Relaxed structures from a DFT study of a vacancy of As in GaAs (F-43m)

They can include metastable forms, forms that only their symmetry keeps from distorting, and reference structures, such as a clean host or a free molecule. Many lattices were held, and may come from another functional. Learned potentials proposed many of the starting structures, and made any amorphous part.

A supercell with the defect (107 As and 108 Ga atoms, charge -1), relaxed in r2SCAN:
215
Lattice="0 0 -17.0037 17.0042 0 0 0 -17.0043 0" pbc="T T T"
Ga 2.796 -14.236 -16.959
Ga 0.08 -11.308 -17.002
Ga 5.709 -5.605 -16.963
Ga 8.523 -2.815 -17
Ga 16.984 -0.02 -16.999
As 6.861 -10.007 -15.811
As 1.639 -9.83 -15.81
As 1.385 -15.639 -15.555
As 7.086 -15.598 -15.586
As 12.761 -15.563 -15.588
As 4.229 -12.795 -15.61
As 9.899 -12.745 -15.601
As 15.621 -12.723 -15.597
As 12.753 -9.919 -15.594
As 4.271 -7.053 -15.623
As 9.882 -7.116 -15.599
As 15.607 -7.094 -15.601
As 12.744 -4.277 -15.589
As 1.416 -4.24 -15.586
As 7.116 -4.2 -15.556
As 4.251 -1.417 -15.58
As 9.938 -1.404 -15.582
As 15.568 -1.431 -15.582
Ga 2.834 -11.312 -14.251
Ga 8.377 -11.318 -14.295
Ga 0.124 -8.519 -14.293
Ga 5.665 -8.53 -14.254
Ga 8.508 -17.001 -14.164
Ga 14.165 -16.995 -14.169
Ga -0.001 -14.163 -14.168
Ga 5.665 -14.174 -14.185
Ga 11.328 -14.147 -14.174
Ga 14.189 -11.325 -14.18
Ga 11.316 -8.514 -14.181
Ga 2.836 -5.67 -14.191
Ga 8.502 -5.677 -14.169
Ga 14.177 -5.691 -14.174
Ga 11.341 -2.844 -14.17
Ga 16.998 -2.837 -14.163
Ga 5.672 -2.815 -14.149
Ga 2.831 -0.019 -14.148
As 4.248 -15.584 -12.753
As 9.921 -15.575 -12.751
As 1.427 -12.723 -12.786
As 7.071 -12.745 -12.774
As 12.757 -12.737 -12.758
As 4.25 -9.919 -12.789
As 9.856 -9.94 -12.816
As 15.649 -9.898 -12.815
As 1.432 -7.094 -12.774
As 7.073 -7.116 -12.79
As 12.748 -7.101 -12.758
As 4.254 -4.256 -12.756
As 9.921 -4.259 -12.751
As 15.585 -4.263 -12.751
As 12.753 -1.417 -12.753
As 15.584 -15.58 -12.749
As 1.412 -1.429 -12.734
As 7.09 -1.404 -12.735
Ga 2.835 -14.143 -11.353
Ga 0.01 -11.326 -11.354
Ga 5.658 -11.325 -11.353
Ga 11.311 -11.323 -11.361
Ga 2.845 -8.515 -11.351
Ga 8.491 -8.513 -11.356
Ga 14.195 -8.512 -11.36
Ga 5.666 -5.697 -11.355
Ga 0 -16.994 -11.329
Ga 5.667 -16.987 -11.324
Ga 11.335 -17.001 -11.337
Ga 14.168 -14.158 -11.332
Ga 8.498 -14.147 -11.344
Ga 0.004 -5.691 -11.344
Ga 11.339 -5.68 -11.334
Ga 2.835 -2.851 -11.324
Ga 8.502 -2.844 -11.331
Ga 14.171 -2.837 -11.336
As 1.419 -15.562 -9.924
As 7.084 -15.563 -9.912
As 12.753 -15.583 -9.919
As 4.251 -12.741 -9.919
As 9.914 -12.738 -9.915
As 15.592 -12.738 -9.922
As 1.423 -9.919 -9.919
As 7.079 -9.919 -9.919
As 12.753 -9.92 -9.919
As 4.251 -7.098 -9.919
As 9.914 -7.101 -9.924
As 15.592 -7.101 -9.915
As 1.419 -4.275 -9.912
As 7.083 -4.277 -9.928
As 12.753 -4.255 -9.919
As 4.252 -1.416 -9.918
As 9.919 -1.417 -9.919
As 15.587 -1.417 -9.919
Ga 2.835 -16.985 -8.51
Ga 8.503 -16.995 -8.508
Ga 14.172 -17 -8.5
Ga 11.34 -14.158 -8.505
Ga 0.005 -14.146 -8.492
Ga 5.668 -14.142 -8.483
Ga 2.846 -11.324 -8.486
Ga 8.492 -11.325 -8.484
Ga 14.196 -11.324 -8.476
Ga 0.01 -8.513 -8.482
Ga 5.657 -8.514 -8.485
Ga 11.312 -8.512 -8.477
Ga 2.835 -5.696 -8.483
Ga 8.498 -5.691 -8.495
Ga 14.168 -5.68 -8.504
Ga 5.667 -2.852 -8.514
Ga 0 -2.843 -8.507
Ga 11.336 -2.837 -8.501
As 4.256 -15.58 -7.08
As 9.923 -15.58 -7.088
As 15.586 -15.574 -7.086
As 1.434 -12.742 -7.062
As 7.075 -12.723 -7.051
As 12.75 -12.738 -7.08
As 1.428 -7.116 -7.051
As 7.071 -7.094 -7.065
As 12.757 -7.101 -7.08
As 4.248 -4.254 -7.084
As 9.921 -4.263 -7.087
As 15.585 -4.258 -7.088
As 1.413 -1.404 -7.102
As 7.09 -1.431 -7.105
As 12.754 -1.417 -7.085
As 4.25 -9.918 -7.049
As 9.857 -9.898 -7.023
As 15.65 -9.941 -7.022
Ga 11.343 -16.994 -5.668
Ga 16.999 -17.001 -5.673
Ga 8.504 -14.162 -5.669
Ga 14.181 -14.146 -5.663
Ga 11.318 -11.326 -5.658
Ga 14.19 -8.514 -5.658
Ga -0.001 -5.677 -5.669
Ga 5.666 -5.665 -5.652
Ga 11.328 -5.691 -5.664
Ga 2.831 -2.816 -5.688
Ga 8.509 -2.837 -5.674
Ga 14.165 -2.843 -5.667
Ga 5.673 -0.02 -5.688
Ga 2.837 -14.166 -5.643
Ga 5.67 -11.308 -5.588
Ga 2.832 -8.53 -5.584
Ga 0.127 -11.316 -5.542
Ga 8.379 -8.519 -5.544
As 1.418 -15.598 -4.251
As 7.117 -15.639 -4.283
As 1.386 -4.201 -4.282
As 7.086 -4.24 -4.252
As 4.251 -1.417 -4.258
As 9.938 -1.429 -4.256
As 15.57 -1.404 -4.255
As 12.748 -15.562 -4.249
As 4.28 -12.785 -4.217
As 9.886 -12.723 -4.241
As 15.61 -12.742 -4.234
As 12.753 -9.919 -4.245
As 9.899 -7.094 -4.236
As 15.622 -7.116 -4.24
As 4.228 -7.045 -4.228
As 12.76 -4.275 -4.25
As 1.644 -10.014 -4.024
As 6.862 -9.831 -4.029
Ga 5.713 -14.236 -2.872
Ga 2.794 -5.605 -2.875
Ga 14.162 -16.985 -2.833
Ga 0.025 -14.166 -2.831
Ga 11.319 -14.143 -2.833
Ga 8.421 -11.312 -2.834
Ga 14.187 -11.324 -2.822
Ga 0.084 -8.53 -2.836
Ga 11.321 -8.515 -2.823
Ga 8.481 -5.67 -2.832
Ga 14.189 -5.696 -2.833
Ga 11.348 -2.852 -2.833
Ga 5.666 -2.83 -2.83
Ga 16.985 -2.816 -2.837
Ga 2.839 -0.005 -2.829
Ga 8.524 -0.019 -2.837
Ga 3.279 -11.43 -2.39
Ga 5.231 -8.411 -2.416
As 4.252 -15.597 -1.416
As 9.919 -15.584 -1.42
As 15.592 -15.58 -1.413
As 1.452 -12.785 -1.388
As 7.063 -12.795 -1.439
As 12.753 -12.741 -1.417
As 9.883 -9.92 -1.418
As 15.623 -9.918 -1.418
As 7.049 -7.053 -1.397
As 12.753 -7.098 -1.417
As 1.44 -7.045 -1.44
As 9.915 -4.256 -1.414
As 15.588 -4.254 -1.42
As 4.251 -4.242 -1.417
As 1.41 -1.417 -1.417
As 7.092 -1.417 -1.417
As 12.754 -1.416 -1.416
Ga 5.245 -11.437 -0.424
Ga 3.252 -8.411 -0.437
Ga 11.348 -16.987 -0.002
Ga 8.487 -14.174 -0.003
Ga 14.189 -14.142 -0.001
Ga 11.32 -11.325 -0.01
Ga 8.418 -8.53 -0.003
Ga 14.187 -8.514 -0.011
Ga 0.016 -5.665 -0.003
Ga 11.317 -5.697 -0.002
Ga 14.158 -2.853 -0.002
Ga 2.838 -2.83 -0.003
Ga 5.666 -0.005 -0.002
